Relaxed structures from a DFT study of a Si vacancy near the interface of pseudomorphic Si0.75Ge0.25 on Si(001)

They can include metastable forms and reference structures, such as a clean host or a free molecule. Learned potentials proposed many of the starting structures, and made any amorphous part.

A periodic cell (Ge60Si419), relaxed in HSE06:
479
Lattice="12.174 12.174 0 -12.174 12.174 0 0 0 32.9198" pbc="T T T"
Si -0.611 1.854 0.688
Ge -1.831 5.474 0.711
Si 1.829 6.682 0.704
Si -6.703 7.93 0.7
Si 5.468 7.925 0.701
Ge -3.053 9.137 0.709
Ge 9.118 9.132 0.708
Ge 0.63 10.309 0.686
Si -7.903 11.566 0.711
Si 4.27 11.565 0.711
Si -4.259 12.774 0.681
Si 7.913 12.772 0.682
Si -0.611 14.03 0.687
Si -9.136 15.204 0.706
Si 3.038 15.206 0.706
Si -5.495 16.461 0.683
Si 6.68 16.464 0.685
Ge -1.832 17.648 0.71
Si 1.83 18.858 0.704
Ge 0.629 22.481 0.686
Ge 0.011 0.025 2.086
Si -1.205 3.632 2.105
Si 2.405 4.848 2.059
Si -6.065 6.114 2.052
Si 6.106 6.109 2.052
Si -2.421 7.311 2.119
Si 1.231 8.478 2.108
Si -7.316 9.74 2.086
Si 4.856 9.738 2.085
Si -3.704 10.982 2.086
Si 8.467 10.977 2.086
Ge 0.013 12.201 2.087
Si -8.514 13.389 2.079
Si 3.66 13.39 2.078
Ge -4.864 14.618 2.08
Ge 7.31 14.618 2.081
Si -1.205 15.807 2.105
Si 2.407 17.024 2.058
Si -2.424 19.482 2.12
Si 1.231 20.652 2.107
Ge 4.249 5.495 3.44
Si -4.261 6.715 3.441
Ge 4.251 17.673 3.438
Si -4.264 18.883 3.439
Si -3.01 3.03 3.48
Si 0.602 4.275 3.462
Si -0.592 7.895 3.48
Si -9.133 9.137 3.467
Si 3.04 9.136 3.469
Si -5.504 10.356 3.464
Si 6.667 10.351 3.465
Ge -1.869 11.571 3.501
Ge 10.303 11.568 3.499
Si -10.309 12.784 3.468
Si 1.866 12.786 3.47
Si -6.704 13.97 3.464
Si 5.469 13.97 3.464
Si -3.011 15.204 3.48
Si 0.603 16.451 3.46
Si -0.593 20.067 3.478
Si 3.61 7.318 4.846
Si -4.876 8.522 4.797
Si 7.292 8.513 4.796
Si -1.2 9.711 4.835
Si -9.706 10.975 4.827
Si 2.469 10.976 4.829
Si -6.085 12.178 4.846
Si 6.088 12.177 4.845
Si 3.611 19.496 4.845
Si -1.201 21.881 4.832
Ge 1.209 2.434 4.875
Ge -3.64 4.881 4.86
Si 0.004 6.077 4.862
Si -2.456 13.422 4.903
Si 9.718 13.419 4.901
Ge 1.21 14.611 4.875
Ge -7.304 15.798 4.884
Ge 4.87 15.801 4.883
Ge -3.642 17.053 4.861
Si 0.005 18.252 4.861
Si 1.822 6.679 6.233
Ge -6.693 7.886 6.213
Ge 5.479 7.876 6.22
Ge -3.037 9.088 6.218
Ge 0.621 10.373 6.231
Si -7.913 11.617 6.208
Si 4.262 11.618 6.212
Si -4.288 12.819 6.236
Si 7.885 12.816 6.233
Si 1.823 18.858 6.231
Ge -3.04 21.251 6.211
Ge 0.62 22.542 6.229
Si -0.642 1.825 6.281
Si 3.03 3.046 6.294
Si -1.79 5.466 6.264
Si -0.642 14.005 6.28
Si 3.03 15.227 6.295
Si -5.466 16.424 6.277
Si 6.708 16.428 6.274
Si -1.789 17.64 6.261
Si 2.43 4.873 7.634
Si -2.454 7.25 7.632
Si 1.209 8.499 7.588
Ge -7.292 9.789 7.612
Ge 4.885 9.785 7.612
Ge -3.631 10.988 7.638
Ge 8.542 10.975 7.624
Si -8.518 13.396 7.632
Si 3.655 13.403 7.632
Si -4.87 14.614 7.64
Si 7.303 14.615 7.633
Si 2.428 17.056 7.635
Si -6.096 18.216 7.649
Si 6.078 18.228 7.637
Si -2.452 19.42 7.632
Si 1.208 20.672 7.593
Si 0 0.028 7.655
Si -1.215 3.65 7.652
Si -0.001 12.211 7.655
Si -1.215 15.83 7.653
Si 0.618 4.26 9.014
Si 4.256 5.426 9.014
Si -4.275 6.651 8.991
Ge -0.618 7.92 9.014
Ge 3.004 9.143 9.011
Si -5.465 10.359 9.022
Si 6.716 10.353 9.018
Si 10.38 11.572 9.039
Si -10.34 12.8 9.005
Si 1.83 12.815 9.004
Si -6.701 14.024 8.999
Si 5.474 14.035 8.996
Si -3.046 15.211 9.015
Si 9.127 15.202 9.012
Si 0.614 16.449 9.017
Si 4.258 17.623 9.003
Si -4.267 18.819 8.994
Ge -0.618 20.09 9.019
Ge 3.004 21.319 9.016
Si -1.79 11.597 9.053
Si 1.255 2.445 10.378
Si -3.691 4.844 10.366
Si 0.034 6.075 10.39
Ge 3.659 7.263 10.419
Ge -4.868 8.505 10.4
Ge 7.325 8.501 10.4
Si -1.221 9.77 10.424
Si -9.8 10.985 10.396
Si 2.368 10.991 10.378
Ge -6.059 12.203 10.405
Ge 6.117 12.203 10.389
Si -2.426 13.415 10.408
Si 9.736 13.381 10.384
Si 1.255 14.641 10.38
Si -7.322 15.795 10.419
Si 4.861 15.827 10.4
Si -3.687 17.017 10.38
Si 0.027 18.254 10.408
Ge 3.653 19.444 10.43
Si -1.216 21.936 10.433
Ge -1.846 5.504 11.736
Ge -0.577 1.782 11.77
Si 1.811 6.667 11.806
Si -6.688 7.877 11.827
Si 5.498 7.871 11.807
Si -3.036 9.165 11.791
Si 9.149 9.159 11.81
Si 0.605 10.351 11.783
Ge -7.959 11.571 11.795
Ge 4.21 11.587 11.765
Si -4.216 12.812 11.807
Si 7.955 12.801 11.801
Ge -0.567 14.021 11.804
Si -9.144 15.187 11.812
Si 3.039 15.247 11.786
Si -5.493 16.424 11.77
Si 6.683 16.437 11.767
Ge -1.852 17.692 11.768
Si 1.805 18.855 11.824
Si 0.611 22.509 11.799
Si -2.463 7.334 13.137
Si 1.239 8.526 13.13
Si -4.85 14.631 13.149
Si 7.321 14.63 13.13
Ge -1.215 3.654 13.184
Si 2.446 4.853 13.164
Ge -7.315 9.711 13.231
Ge 4.864 9.718 13.181
Si -3.642 10.976 13.165
Si 8.526 10.97 13.174
Si 0.012 12.148 13.18
Si -8.599 13.358 13.23
Si 3.605 13.424 13.156
Si 2.451 17.059 13.192
Si -6.082 18.232 13.17
Si 6.096 18.241 13.182
Si -2.462 19.515 13.185
Si 1.238 20.698 13.168
Si 0.009 24.29 13.201
Ge -1.179 15.903 13.269
Si 0.651 4.237 14.536
Si 4.26 5.473 14.539
Si -4.245 6.695 14.521
Ge -0.614 7.941 14.518
Si 6.709 10.367 14.546
Si -1.819 11.562 14.531
Si 10.345 11.559 14.547
Si 1.825 12.769 14.533
Ge -6.702 13.992 14.548
Ge 5.476 14.006 14.527
Si 9.089 15.251 14.539
Si -4.276 18.88 14.539
Si 3.011 9.113 14.561
Si -5.436 10.357 14.563
Si -10.386 12.639 14.643
Si -3.078 15.264 14.563
Si 4.269 17.655 14.563
Ge -0.609 20.132 14.581
Si 3.003 21.262 14.625
Si 0.694 16.551 14.66
Ge 1.228 2.392 15.94
Si -3.655 4.886 15.911
Ge 0.019 6.059 15.935
Si 3.639 7.292 15.909
Si -4.799 8.522 15.886
Si 7.255 8.526 15.888
Si -1.21 9.776 15.928
Si 2.43 10.957 15.908
Si -6.118 12.13 15.941
Si 6.075 12.157 15.926
Ge -2.466 13.398 15.925
Ge 9.702 13.402 15.915
Ge 1.233 14.619 15.943
Si -7.293 15.854 15.935
Si 4.885 15.852 15.929
Si -3.634 17.088 15.927
Si 3.703 19.472 15.969
Si -1.28 21.947 15.975
Si -9.871 10.779 16.11
Ge 0.16 18.427 16.162
Si -6.601 7.909 17.241
Si -0.631 1.809 17.317
Si -1.844 5.452 17.3
Si 1.857 6.693 17.315
Si 5.452 7.921 17.267
Si -3.014 9.129 17.282
Si 9.043 9.14 17.257
Si 0.614 10.367 17.283
Si -7.955 11.501 17.295
Si 4.244 11.57 17.277
Si -4.313 12.76 17.312
Si 7.865 12.775 17.307
Si -0.624 14.018 17.326
Si -9.091 15.211 17.31
Si 3.089 15.251 17.306
Si 6.71 16.444 17.281
Si -5.461 16.459 17.286
Si -1.817 17.692 17.321
Si 0.403 22.286 17.584
Si 2.084 19.154 17.661
Si -6.059 6.087 18.644
Si 6.087 6.108 18.637
Si -2.42 7.298 18.645
Si 1.222 8.532 18.644
Si -7.284 9.676 18.616
Si 4.851 9.744 18.639
Si -3.664 10.937 18.648
Si -8.523 13.356 18.643
Si -4.878 14.616 18.646
Si 7.296 14.616 18.649
Si -2.458 19.537 18.626
Si -1.226 3.637 18.669
Si 2.448 4.858 18.662
Si 8.486 10.958 18.655
Si 12.117 12.147 18.676
Si -0.005 12.182 18.656
Si 3.659 13.403 18.651
Si -1.217 15.855 18.664
Si 2.501 17.072 18.688
Si -0.539 20.388 19.696
Si 2.972 20.976 19.677
Si 0.616 4.237 20.009
Si 4.271 5.483 20.012
Si -4.245 6.699 20.008
Si -0.596 7.903 20.004
Si 3.036 9.144 20.01
Si -5.486 10.321 20.008
Si 6.671 10.342 20.01
Si -1.834 11.557 20.006
Si 10.284 11.616 20.034
Si -10.363 12.724 19.982
Si 1.821 12.811 20.005
Si -6.702 13.989 20.002
Si 5.487 13.981 20.016
Si -3.047 15.222 20.005
Si 9.114 15.229 20.018
Si 0.627 16.496 19.99
Si 4.332 17.594 20.044
Si -4.265 18.894 20.005
Si -9.791 10.749 21.151
Si 0.05 18.458 21.168
Si -6.099 12.152 21.347
Si -3.645 17.064 21.346
Si 3.682 19.441 21.322
Si -1.246 21.944 21.319
Si 1.222 2.393 21.354
Si -3.652 4.878 21.374
Si 0.009 6.072 21.364
Si 3.646 7.31 21.365
Si -4.857 8.516 21.369
Si 7.283 8.524 21.369
Si -1.214 9.732 21.362
Si 2.43 10.977 21.365
Si 6.084 12.163 21.376
Si -2.444 13.389 21.359
Si 9.705 13.424 21.393
Si 1.212 14.649 21.355
Si -7.3 15.822 21.36
Si 4.904 15.783 21.398
Si -7.973 11.464 22.6
Si -1.773 17.747 22.607
Si -0.61 1.822 22.722
Si -1.819 5.474 22.726
Si 1.826 6.691 22.725
Si -6.69 7.909 22.704
Si 5.465 7.914 22.73
Si -3.035 9.127 22.728
Si 9.121 9.131 22.702
Si 0.607 10.355 22.722
Si 4.253 11.571 22.73
Si -4.272 12.771 22.714
Si 7.897 12.785 22.745
Si -0.612 14.016 22.708
Si -9.132 15.2 22.709
Si 3.041 15.221 22.725
Si -5.469 16.439 22.714
Si 6.713 16.424 22.746
Si 1.828 18.892 22.662
Si 0.607 22.499 22.656
Si -8.543 13.323 24.005
Si -1.202 15.889 24.01
Si 2.419 17.063 24.05
Si 1.216 20.697 24.049
Si 0.014 24.327 24.046
Si -1.212 3.648 24.086
Si 2.435 4.856 24.076
Si 6.085 6.084 24.078
Si -2.432 7.3 24.085
Si 1.216 8.523 24.081
Si -7.315 9.729 24.052
Si 4.865 9.743 24.086
Si -3.652 10.955 24.08
Si 8.527 10.954 24.078
Si -0.004 12.188 24.076
Si 3.645 13.396 24.088
Si -4.87 14.605 24.065
Si 7.306 14.605 24.109
Si 6.08 18.258 24.076
Si -2.427 19.487 24.053
Si 0.611 4.26 25.444
Si 4.259 5.468 25.434
Si -4.264 6.692 25.437
Si -0.608 7.915 25.445
Si 3.04 9.13 25.443
Si -5.489 10.344 25.423
Si 6.698 10.346 25.439
Si -1.827 11.574 25.438
Si 10.363 11.556 25.426
Si -10.348 12.772 25.417
Si 1.82 12.786 25.444
Si -6.714 13.963 25.389
Si -3.029 15.246 25.394
Si 0.605 16.448 25.419
Si 4.245 17.66 25.424
Si -4.252 18.868 25.423
Si -0.604 20.089 25.422
Si 3.036 21.304 25.42
Si -3.035 3.036 25.452
Si 5.469 14.003 25.451
Si 1.222 2.426 26.79
Si -3.656 4.865 26.802
Si 0 6.087 26.804
Si 3.651 7.298 26.794
Si -4.874 8.521 26.79
Si 7.311 8.517 26.791
Si -1.218 9.745 26.8
Si -9.738 10.955 26.787
Si 2.432 10.959 26.802
Si -6.092 12.169 26.784
Si 6.085 12.172 26.802
Si -2.428 13.417 26.777
Si 9.752 13.38 26.8
Si 1.212 14.621 26.791
Si -7.314 15.796 26.769
Si 4.857 15.835 26.795
Si -3.654 17.041 26.785
Si -0.004 18.265 26.791
Si 3.645 19.483 26.788
Si -1.212 21.909 26.793
Si -6.7 7.91 28.149
Si 5.481 7.905 28.148
Si -4.262 12.794 28.137
Si -5.488 16.417 28.136
Si -0.6 1.823 28.162
Si -1.83 5.475 28.162
Si 1.828 6.696 28.161
Si -3.049 9.136 28.155
Si 0.608 10.35 28.162
Si -7.916 11.565 28.153
Si 4.258 11.565 28.163
Si 7.915 12.779 28.157
Si -0.609 14.011 28.157
Si -9.128 15.211 28.152
Si 3.038 15.224 28.158
Si 6.686 16.433 28.158
Si -1.83 17.649 28.152
Si 1.823 18.873 28.154
Si -3.04 21.305 28.156
Si 0.614 22.521 28.154
Si -1.216 3.65 29.526
Si 2.438 4.867 29.515
Si -2.443 7.304 29.514
Si 1.221 8.524 29.522
Si -7.302 9.735 29.509
Si 4.873 9.73 29.511
Si -3.653 10.97 29.509
Si 8.522 10.956 29.521
Si -12.166 12.171 29.52
Si 0.003 12.181 29.516
Si -8.521 13.39 29.521
Si 3.65 13.397 29.521
Si -4.876 14.604 29.515
Si 7.298 14.604 29.519
Si -1.219 15.831 29.526
Si 2.433 17.051 29.519
Si -6.098 18.245 29.504
Si 6.076 18.26 29.517
Si -2.441 19.473 29.512
Si 1.221 20.698 29.519
Si 0.617 4.262 30.882
Si 4.256 5.476 30.886
Si -4.273 6.698 30.874
Si -0.612 7.908 30.869
Si -9.119 9.125 30.88
Si 3.055 9.124 30.881
Si 6.691 10.347 30.878
Si -5.482 10.355 30.872
Si -1.824 11.577 30.873
Si 10.352 11.572 30.877
Si -10.344 12.781 30.887
Si 1.827 12.785 30.885
Si -6.699 14 30.889
Si 5.474 14.001 30.892
Si -3.052 15.213 30.88
Si 9.123 15.212 30.882
Si 0.614 16.441 30.884
Si 4.254 17.655 30.89
Si -4.276 18.864 30.866
Si -0.611 20.081 30.868
Si 1.22 2.436 32.248
Si -3.68 4.867 32.229
Si 0.019 6.097 32.237
Si -4.899 8.52 32.231
Si 7.271 8.509 32.23
Si -1.222 9.738 32.211
Si -9.698 10.959 32.234
Si 2.475 10.961 32.232
Si -6.087 12.171 32.249
Si 6.085 12.169 32.25
Si 1.22 14.613 32.248
Si -3.681 17.039 32.228
Si 0.019 18.273 32.239
Si -1.222 21.907 32.213
Si 3.65 7.301 32.258
Si -2.432 13.394 32.25
Si 9.741 13.391 32.252
Si -7.318 15.825 32.255
Si 4.857 15.828 32.256
Si 3.65 19.479 32.261

A periodic cell (Ge60Si419, charge -1, net moment 1 μB), relaxed in HSE06:
479
Lattice="12.174 12.174 0 -12.174 12.174 0 0 0 32.9198" pbc="T T T"
Si -0.612 1.853 0.688
Ge -1.832 5.473 0.711
Si 1.827 6.681 0.704
Si -6.706 7.927 0.702
Si 5.466 7.924 0.701
Ge -3.056 9.135 0.71
Ge 9.116 9.131 0.707
Ge 0.628 10.307 0.686
Si -7.905 11.564 0.712
Si 4.269 11.564 0.711
Si -4.261 12.772 0.682
Si 7.913 12.771 0.682
Si -0.613 14.028 0.687
Si -9.138 15.203 0.707
Si 3.037 15.205 0.706
Si -5.497 16.46 0.683
Si 6.679 16.462 0.685
Ge -1.834 17.647 0.709
Si 1.828 18.857 0.704
Ge 0.628 22.479 0.686
Ge 0.012 0.025 2.087
Si -1.205 3.632 2.105
Si 2.405 4.848 2.059
Si -6.066 6.112 2.053
Si 6.106 6.109 2.051
Si -2.422 7.311 2.12
Si 1.231 8.478 2.107
Si -7.316 9.739 2.087
Si 4.856 9.738 2.085
Si -3.704 10.981 2.087
Si 8.468 10.978 2.085
Ge 0.013 12.2 2.087
Si -8.514 13.389 2.08
Si 3.66 13.39 2.078
Ge -4.864 14.618 2.081
Ge 7.31 14.618 2.081
Si -1.205 15.807 2.104
Si 2.407 17.024 2.058
Si -2.423 19.483 2.118
Si 1.232 20.651 2.107
Ge 4.249 5.498 3.439
Si -4.261 6.717 3.441
Ge 4.249 17.674 3.439
Si -4.264 18.886 3.438
Si -3.01 3.032 3.48
Si 0.602 4.277 3.462
Si -0.592 7.897 3.48
Si -9.134 9.139 3.467
Si 3.04 9.139 3.468
Si -5.504 10.357 3.465
Si 6.668 10.355 3.464
Ge -1.869 11.573 3.501
Ge 10.303 11.57 3.5
Si -10.309 12.786 3.469
Si 1.866 12.788 3.47
Si -6.704 13.972 3.464
Si 5.469 13.972 3.464
Si -3.01 15.206 3.479
Si 0.603 16.453 3.46
Si -0.593 20.069 3.477
Si 3.613 7.323 4.845
Si -4.875 8.525 4.797
Si 7.296 8.519 4.793
Si -1.197 9.714 4.835
Si -9.705 10.978 4.828
Si 2.471 10.98 4.829
Si -6.083 12.181 4.846
Si 6.089 12.181 4.845
Si 3.613 19.498 4.845
Si -1.199 21.885 4.832
Ge 1.21 2.438 4.875
Ge -3.64 4.884 4.859
Si 0.006 6.081 4.861
Si -2.453 13.425 4.902
Si 9.719 13.422 4.901
Ge 1.211 14.614 4.874
Ge -7.301 15.802 4.883
Ge 4.87 15.804 4.882
Ge -3.638 17.057 4.859
Si 0.007 18.255 4.86
Si 1.825 6.687 6.231
Ge -6.692 7.891 6.213
Ge 5.482 7.887 6.215
Ge -3.035 9.093 6.218
Ge 0.623 10.379 6.232
Si -7.911 11.622 6.208
Si 4.263 11.624 6.212
Si -4.285 12.825 6.235
Si 7.885 12.821 6.234
Si 1.824 18.863 6.232
Ge -3.038 21.257 6.211
Ge 0.621 22.548 6.23
Si -0.641 1.831 6.281
Si 3.032 3.053 6.293
Si -1.789 5.471 6.261
Si -0.639 14.01 6.282
Si 3.03 15.232 6.294
Si -5.462 16.432 6.275
Si 6.708 16.433 6.273
Si -1.787 17.645 6.261
Si 2.434 4.883 7.631
Si -2.45 7.255 7.631
Si 1.213 8.505 7.589
Ge -7.288 9.795 7.612
Ge 4.888 9.793 7.611
Ge -3.625 10.995 7.637
Ge 8.544 10.982 7.625
Si -8.514 13.404 7.63
Si 3.656 13.41 7.632
Si -4.864 14.622 7.637
Si 7.302 14.622 7.633
Si 2.43 17.062 7.635
Si -6.088 18.23 7.641
Si 6.081 18.233 7.636
Si -2.447 19.427 7.632
Si 1.212 20.679 7.593
Si 0.002 0.035 7.655
Si -1.216 3.658 7.651
Si 0.004 12.217 7.657
Si -1.211 15.836 7.653
Si 0.62 4.272 9.009
Si 4.265 5.446 9.002
Si -4.27 6.657 8.987
Ge -0.615 7.928 9.014
Ge 3.008 9.153 9.012
Si -5.459 10.367 9.019
Si 6.718 10.361 9.019
Si 10.381 11.581 9.04
Si -10.336 12.81 9.002
Si 1.834 12.824 9.009
Si -6.694 14.036 8.994
Si 5.473 14.044 8.997
Si -3.041 15.22 9.016
Si 9.124 15.212 9.01
Si 0.617 16.456 9.019
Si 4.261 17.63 9.003
Si -4.262 18.828 8.993
Ge -0.615 20.098 9.02
Ge 3.008 21.327 9.016
Si -1.786 11.606 9.055
Si 1.258 2.46 10.37
Si -3.692 4.853 10.368
Si 0.036 6.084 10.39
Ge 3.666 7.275 10.42
Ge -4.859 8.512 10.395
Ge 7.331 8.51 10.401
Si -1.215 9.778 10.425
Si -9.795 10.996 10.392
Si 2.376 11 10.384
Ge -6.05 12.214 10.398
Ge 6.117 12.213 10.388
Si -2.419 13.426 10.41
Si 9.734 13.394 10.38
Si 1.26 14.651 10.385
Si -7.306 15.821 10.4
Si 4.861 15.836 10.403
Si -3.677 17.029 10.381
Si 0.033 18.263 10.41
Ge 3.658 19.452 10.429
Si -1.212 21.946 10.433
Ge -1.845 5.513 11.736
Ge -0.576 1.797 11.759
Si 3.046 3.052 11.78
Si 1.814 6.681 11.805
Si -6.678 7.886 11.819
Si 5.506 7.88 11.811
Si -3.031 9.174 11.79
Si 9.154 9.17 11.812
Si 0.61 10.363 11.785
Ge -7.949 11.587 11.785
Ge 4.219 11.593 11.775
Si -4.21 12.822 11.806
Si 7.952 12.813 11.799
Ge -0.563 14.035 11.811
Si 3.041 15.259 11.794
Si -5.483 16.439 11.768
Si 6.681 16.45 11.773
Ge -1.845 17.705 11.771
Si 1.811 18.866 11.825
Si 0.616 22.521 11.795
Si -2.462 7.343 13.138
Si 1.244 8.538 13.133
Si -4.838 14.645 13.148
Si 7.32 14.642 13.133
Ge -1.213 3.664 13.183
Si 2.453 4.87 13.16
Ge -7.303 9.72 13.215
Ge 4.88 9.724 13.193
Si -3.636 10.986 13.164
Si 8.53 10.986 13.168
Si 0.018 12.159 13.183
Si -8.574 13.41 13.181
Si 3.61 13.433 13.162
Si 2.45 17.072 13.2
Si -6.07 18.243 13.175
Si 6.089 18.254 13.188
Si -2.45 19.529 13.191
Si 1.246 20.711 13.166
Si 0.013 24.311 13.186
Ge -1.169 15.919 13.279
Si -3.083 3.083 14.541
Si 0.655 4.254 14.532
Si 4.268 5.484 14.539
Si -4.247 6.705 14.522
Ge -0.612 7.952 14.518
Si -1.814 11.571 14.531
Si 10.35 11.565 14.536
Si 1.828 12.781 14.54
Ge -6.692 14.008 14.538
Ge 5.477 14.019 14.538
Si -4.262 18.89 14.547
Si 3.018 9.121 14.565
Si -5.431 10.367 14.558
Si 6.73 10.37 14.56
Si -10.35 12.711 14.566
Si -3.069 15.276 14.567
Si 4.258 17.683 14.579
Ge -0.6 20.155 14.585
Si 3.018 21.292 14.607
Si 0.695 16.577 14.678
Ge 1.23 2.409 15.927
Si -3.656 4.894 15.91
Ge 0.022 6.072 15.933
Si 3.655 7.302 15.913
Si -4.805 8.53 15.886
Si 7.305 8.536 15.914
Si -1.211 9.784 15.929
Si 2.435 10.965 15.912
Si -6.103 12.146 15.934
Si 6.083 12.164 15.932
Ge -2.456 13.408 15.927
Ge 9.712 13.408 15.91
Ge 1.235 14.633 15.949
Si -7.289 15.862 15.934
Si 4.876 15.869 15.937
Si -3.625 17.095 15.936
Si -9.831 10.892 15.995
Si 3.675 19.503 15.986
Si -1.22 21.99 15.974
Ge 0.159 18.458 16.186
Si -6.611 7.918 17.239
Si -0.624 1.818 17.316
Si -1.845 5.463 17.298
Si 1.866 6.698 17.313
Si 5.476 7.927 17.27
Si -3.018 9.136 17.28
Si 9.119 9.135 17.28
Si 0.616 10.368 17.285
Si -7.945 11.52 17.266
Si 4.249 11.577 17.282
Si -4.304 12.769 17.308
Si 7.88 12.771 17.309
Si -0.618 14.022 17.332
Si -9.09 15.215 17.303
Si 3.079 15.275 17.324
Si 6.709 16.448 17.285
Si -5.458 16.464 17.288
Si -1.815 17.698 17.339
Si 0.57 22.354 17.446
Si 2.056 19.224 17.711
Si -6.071 6.091 18.644
Si 6.085 6.105 18.647
Si -2.426 7.304 18.643
Si 1.224 8.532 18.644
Si -7.323 9.679 18.605
Si 4.86 9.746 18.642
Si -3.676 10.939 18.648
Si -8.521 13.356 18.634
Si -4.878 14.618 18.647
Si 7.298 14.612 18.647
Si -0.027 24.304 18.614
Si -1.229 3.645 18.658
Si 2.445 4.857 18.66
Si 8.508 10.948 18.654
Si -0.008 12.179 18.659
Si 3.655 13.412 18.654
Si -1.215 15.853 18.674
Si 2.475 17.104 18.701
Si -2.425 19.522 18.683
Si 2.906 20.955 19.634
Si -0.494 20.209 19.836
Si 0.611 4.233 20.004
Si 4.266 5.476 20.011
Si -4.251 6.692 20.005
Si -0.599 7.901 20.002
Si 3.042 9.137 20.01
Si -5.512 10.315 19.993
Si 6.686 10.334 20.01
Si -1.842 11.552 20.005
Si 10.336 11.562 20.009
Si -10.369 12.718 19.962
Si 1.822 12.797 20.01
Si -6.705 13.985 19.997
Si 5.488 13.978 20.016
Si -3.049 15.218 20.011
Si 9.122 15.209 20.014
Si 0.62 16.476 20.02
Si 4.32 17.594 20.047
Si -4.265 18.883 20.008
Si -9.816 10.733 21.129
Si 1.219 2.381 21.343
Si -6.111 12.143 21.344
Si -0.013 18.359 21.283
Si 3.645 19.442 21.31
Si -1.242 21.874 21.319
Si -3.653 4.863 21.367
Si 0.005 6.067 21.361
Si 3.646 7.302 21.366
Si -4.876 8.51 21.361
Si 7.286 8.513 21.375
Si -1.221 9.726 21.361
Si 2.432 10.964 21.366
Si 6.088 12.155 21.372
Si -2.451 13.381 21.362
Si 9.727 13.38 21.366
Si 1.209 14.626 21.364
Si -7.308 15.812 21.36
Si 4.898 15.78 21.396
Si -3.658 17.05 21.361
Si -7.994 11.448 22.584
Si -0.611 1.807 22.713
Si -1.824 5.465 22.722
Si 1.823 6.682 22.723
Si -6.716 7.9 22.693
Si 5.465 7.906 22.731
Si -3.048 9.119 22.721
Si 9.122 9.122 22.712
Si 0.604 10.343 22.721
Si 4.257 11.561 22.73
Si -4.283 12.759 22.712
Si 7.91 12.77 22.732
Si -0.619 13.998 22.718
Si -9.141 15.189 22.704
Si 3.039 15.21 22.729
Si -5.481 16.425 22.718
Si 6.71 16.416 22.742
Si -1.809 17.676 22.682
Si 1.815 18.861 22.683
Si 0.595 22.479 22.652
Si -7.325 9.721 24.045
Si -8.553 13.308 23.997
Si 0.009 24.312 24.04
Si -1.215 3.635 24.078
Si 2.43 4.845 24.072
Si -2.44 7.292 24.079
Si 1.211 8.513 24.08
Si 4.862 9.733 24.088
Si -3.66 10.945 24.079
Si 8.519 10.941 24.082
Si -0.008 12.171 24.08
Si 3.645 13.385 24.089
Si -4.881 14.59 24.07
Si 7.31 14.591 24.097
Si -1.226 15.839 24.058
Si 2.42 17.046 24.066
Si -6.094 18.248 24.081
Si 6.07 18.252 24.068
Si -2.441 19.471 24.068
Si 1.211 20.682 24.051
Si 0.606 4.25 25.439
Si 4.253 5.459 25.434
Si -4.273 6.684 25.431
Si -0.616 7.905 25.441
Si 3.035 9.122 25.443
Si -5.499 10.334 25.418
Si 6.691 10.34 25.444
Si 10.358 11.547 25.424
Si -1.834 11.56 25.44
Si -10.356 12.76 25.413
Si 1.818 12.776 25.444
Si -6.727 13.949 25.387
Si 5.474 13.992 25.447
Si -3.05 15.211 25.424
Si 9.137 15.201 25.447
Si 0.599 16.43 25.431
Si 4.247 17.645 25.431
Si -4.263 18.859 25.434
Si -0.61 20.078 25.425
Si 3.031 21.293 25.42
Si 1.218 2.416 26.786
Si -3.66 4.857 26.796
Si -0.005 6.077 26.8
Si 3.646 7.29 26.794
Si -4.881 8.513 26.787
Si 7.302 8.51 26.797
Si -1.224 9.733 26.8
Si -9.744 10.945 26.786
Si 2.428 10.95 26.803
Si -6.1 12.158 26.784
Si 6.081 12.165 26.805
Si -2.44 13.391 26.797
Si 9.749 13.372 26.798
Si 1.21 14.608 26.798
Si -7.32 15.785 26.767
Si 4.861 15.822 26.796
Si -3.662 17.028 26.793
Si -0.008 18.254 26.794
Si 3.642 19.474 26.788
Si -1.216 21.9 26.793
Si -6.704 7.902 28.149
Si -4.274 12.775 28.148
Si -5.496 16.407 28.14
Si -0.604 1.817 28.16
Si -1.835 5.468 28.158
Si 1.822 6.689 28.159
Si 5.474 7.898 28.151
Si -3.055 9.126 28.154
Si 0.604 10.342 28.162
Si -7.922 11.556 28.154
Si 4.254 11.559 28.166
Si 7.913 12.772 28.157
Si -0.613 13.999 28.162
Si -9.134 15.203 28.151
Si 3.039 15.214 28.16
Si 6.687 16.425 28.159
Si -1.836 17.64 28.154
Si 1.82 18.865 28.154
Si -3.045 21.298 28.157
Si 0.609 22.514 28.154
Si -1.219 3.644 29.524
Si 2.434 4.861 29.513
Si -2.447 7.296 29.513
Si 1.217 8.518 29.521
Si -7.306 9.728 29.51
Si 4.869 9.725 29.513
Si -3.66 10.956 29.516
Si 8.52 10.95 29.522
Si 0 12.172 29.52
Si -8.525 13.384 29.52
Si 3.648 13.391 29.525
Si -4.882 14.595 29.518
Si 7.299 14.598 29.52
Si -1.222 15.823 29.528
Si 2.432 17.043 29.518
Si -6.104 18.238 29.506
Si 6.075 18.253 29.517
Si -2.445 19.466 29.513
Si 1.218 20.692 29.518
Si 0.006 24.339 29.519
Si 0.613 4.258 30.881
Si 4.251 5.471 30.887
Si -4.276 6.693 30.874
Si -0.616 7.903 30.868
Si 3.051 9.12 30.882
Si -5.488 10.346 30.877
Si 6.688 10.343 30.878
Si -1.829 11.57 30.875
Si 10.35 11.568 30.877
Si -10.347 12.777 30.887
Si 1.824 12.78 30.887
Si -6.704 13.994 30.891
Si 5.473 13.997 30.893
Si -3.056 15.207 30.88
Si 9.123 15.208 30.883
Si 0.612 16.435 30.883
Si 4.253 17.65 30.89
Si -4.28 18.859 30.866
Si -0.614 20.076 30.867
Si 3.051 21.294 30.88
Si 1.218 2.433 32.248
Si -3.681 4.863 32.229
Si 0.018 6.093 32.237
Si -4.902 8.513 32.234
Si 7.27 8.506 32.23
Si -1.224 9.733 32.212
Si -9.699 10.956 32.234
Si 2.474 10.957 32.233
Si 1.218 14.61 32.249
Si -3.684 17.035 32.228
Si 0.018 18.269 32.238
Si -1.223 21.904 32.212
Si 3.647 7.298 32.259
Si -6.09 12.167 32.251
Si 6.085 12.166 32.251
Si -2.434 13.389 32.251
Si 9.742 13.388 32.252
Si -7.32 15.822 32.256
Si 4.856 15.825 32.257
Si 3.649 19.475 32.261
